Relaxed surfaces of AsRh6SiP (P3m1)

Miller indices refer to the conventional cell with roughly a = 4.0 Å, c = 9.7 Å. A slab's termination, or an adsorbate's site, needn't be the most stable one. Unless it was free, the lattice is the bulk crystal's, which may come from another functional.

A (0001) slab (1 As, 1 P, 6 Rh and 1 Si atoms), relaxed in RPBE with the first 5 atoms held:
9
Lattice="4.0147 0 0 -2.0073 3.4768 0 0 0 22.4952" pbc="T T F"
Rh 0 2.318 6.045
As 0 0 6.828
Rh 2.007 1.159 7.697
Rh 0 0 9.337
Si 2.007 1.159 10.126
Rh 0 2.318 10.947
Rh 2.007 1.159 12.552
P 0 2.318 13.291
Rh 0 0 14.039

A (0001) slab with N added as an adsorbate (3 As, 1 N, 3 P, 18 Rh and 3 Si atoms), relaxed in RPBE with the first 15 atoms held:
28
Lattice="0 6.9536 0 -6.022 3.4768 0 0 0 22.4952" pbc="T T F"
Rh -4.015 2.318 6.045
Rh 0 2.318 6.045
Rh -2.007 5.795 6.045
As 0 0 6.828
As -2.007 3.477 6.828
As -4.015 6.954 6.828
Rh -2.007 1.159 7.697
Rh -4.015 4.636 7.697
Rh 0 4.636 7.697
Rh 0 0 9.337
Rh -2.007 3.477 9.337
Rh -4.015 6.954 9.337
Si -2.007 1.159 10.126
Si -4.015 4.636 10.126
Si 0 4.636 10.126
Rh -4.015 9.269 10.92
Rh -6.007 5.797 10.986
Rh -2.022 5.797 10.986
Rh -1.968 1.183 12.598
Rh -4.015 4.618 12.574
Rh -0.039 4.66 12.598
P -4.015 8.854 13.158
P -0.033 2.384 13.342
P -1.974 5.861 13.342
Rh -0.041 0.136 14.123
Rh -1.967 3.613 14.123
Rh -4.015 6.826 14.138
N -4.015 3.234 14.162

A (0001) slab with N added as an adsorbate (3 As, 1 N, 3 P, 18 Rh and 3 Si atoms), relaxed in RPBE with the first 15 atoms held:
28
Lattice="0 6.9536 0 -6.022 3.4768 0 0 0 22.4952" pbc="T T F"
Rh -4.015 2.318 6.045
Rh 0 2.318 6.045
Rh -2.007 5.795 6.045
As 0 0 6.828
As -2.007 3.477 6.828
As -4.015 6.954 6.828
Rh -2.007 1.159 7.697
Rh -4.015 4.636 7.697
Rh 0 4.636 7.697
Rh 0 0 9.337
Rh -2.007 3.477 9.337
Rh -4.015 6.954 9.337
Si -2.007 1.159 10.126
Si -4.015 4.636 10.126
Si 0 4.636 10.126
Rh 0 2.318 10.888
Rh -4.015 2.318 10.967
Rh -2.007 5.795 10.967
Rh -3.984 4.618 12.591
Rh 0 4.671 12.591
Rh -2.038 8.095 12.591
P 0 2.318 13.124
P -4.015 2.318 13.324
P -2.007 5.795 13.324
Rh 0 0.073 14.115
Rh -1.944 3.44 14.115
Rh -4.078 6.917 14.115
N 0 2.318 14.803

A (0001) slab (3 As, 3 P, 18 Rh and 3 Si atoms), relaxed in RPBE with the first 15 atoms held:
27
Lattice="0 6.9536 0 -6.022 3.4768 0 0 0 22.4952" pbc="T T F"
Rh -4.015 2.318 6.045
Rh 0 2.318 6.045
Rh -2.007 5.795 6.045
As 0 0 6.828
As -2.007 3.477 6.828
As -4.015 6.954 6.828
Rh -2.007 1.159 7.697
Rh -4.015 4.636 7.697
Rh 0 4.636 7.697
Rh 0 0 9.337
Rh -2.007 3.477 9.337
Rh -4.015 6.954 9.337
Si -2.007 1.159 10.126
Si -4.015 4.636 10.126
Si 0 4.636 10.126
Rh -4.015 2.318 10.941
Rh 0 2.318 10.942
Rh -2.007 5.794 10.942
Rh -2.008 1.159 12.551
Rh -4.015 4.635 12.551
Rh 0 4.636 12.551
P -4.015 2.317 13.286
P 0.001 2.317 13.286
P -2.008 5.794 13.286
Rh -0.001 0 14.031
Rh -2.007 3.477 14.031
Rh -4.015 6.953 14.032

A (0001) slab with O added as an adsorbate (3 As, 1 O, 3 P, 18 Rh and 3 Si atoms), relaxed in RPBE with the first 15 atoms held:
28
Lattice="0 6.9536 0 -6.022 3.4768 0 0 0 22.4952" pbc="T T F"
Rh -4.015 2.318 6.045
Rh 0 2.318 6.045
Rh -2.007 5.795 6.045
As 0 0 6.828
As -2.007 3.477 6.828
As -4.015 6.954 6.828
Rh -2.007 1.159 7.697
Rh -4.015 4.636 7.697
Rh 0 4.636 7.697
Rh 0 0 9.337
Rh -2.007 3.477 9.337
Rh -4.015 6.954 9.337
Si -2.007 1.159 10.126
Si -4.015 4.636 10.126
Si 0 4.636 10.126
Rh 0 2.318 10.917
Rh -4.015 2.318 10.965
Rh -2.007 5.795 10.965
Rh -1.966 1.183 12.568
Rh 0 4.588 12.568
Rh -4.056 4.659 12.568
P -4.015 2.318 13.304
P 0 2.318 13.268
P -2.007 5.795 13.304
Rh -2.1 3.53 14.073
Rh 0 6.847 14.073
Rh -3.922 7.007 14.073
O 0 2.318 14.886

A (0001) slab with O added as an adsorbate (3 As, 1 O, 3 P, 18 Rh and 3 Si atoms), relaxed in RPBE with the first 18 atoms held:
28
Lattice="0 6.9536 0 -6.022 3.4768 0 0 0 22.4952" pbc="T T F"
Rh 0 0 5.944
Rh -2.007 3.477 5.944
Rh -4.015 6.954 5.944
P -4.015 2.318 6.688
P 0 2.318 6.688
P -2.007 5.795 6.688
Rh -2.007 1.159 7.433
Rh -4.015 4.636 7.433
Rh 0 4.636 7.433
Rh -4.015 2.318 9.028
Rh 0 2.318 9.028
Rh -2.007 5.795 9.028
Si -2.007 1.159 9.869
Si -4.015 4.636 9.869
Si 0 4.636 9.869
Rh 0 0 10.658
Rh -2.007 3.477 10.658
Rh -4.015 6.954 10.658
Rh -3.998 4.626 12.336
Rh 0 4.647 12.278
Rh -2.024 8.102 12.336
As 0 0.075 13.138
As -2.044 3.439 13.178
As -3.978 6.916 13.178
Rh 0 2.407 13.968
Rh -1.941 5.718 14.005
Rh -4.081 9.195 14.005
O 0 6.43 14.925
